Relaxed crystal structures

LiRh2Al (Fm-3m), relaxed in r2SCAN:
{"group": "Fm-3m", "cell": {"a": 5.87}, "sites": [["Rh", "8c", 0.25, 0.25, 0.25], ["Li", "4a", 0, 0, 0], ["Al", "4b", 0.5, 0.5, 0.5]]}

Li2PtAl (Fm-3m), relaxed in r2SCAN:
{"group": "Fm-3m", "cell": {"a": 5.926}, "sites": [["Li", "8c", 0.25, 0.25, 0.25], ["Al", "4a", 0, 0, 0], ["Pt", "4b", 0.5, 0.5, 0.5]]}
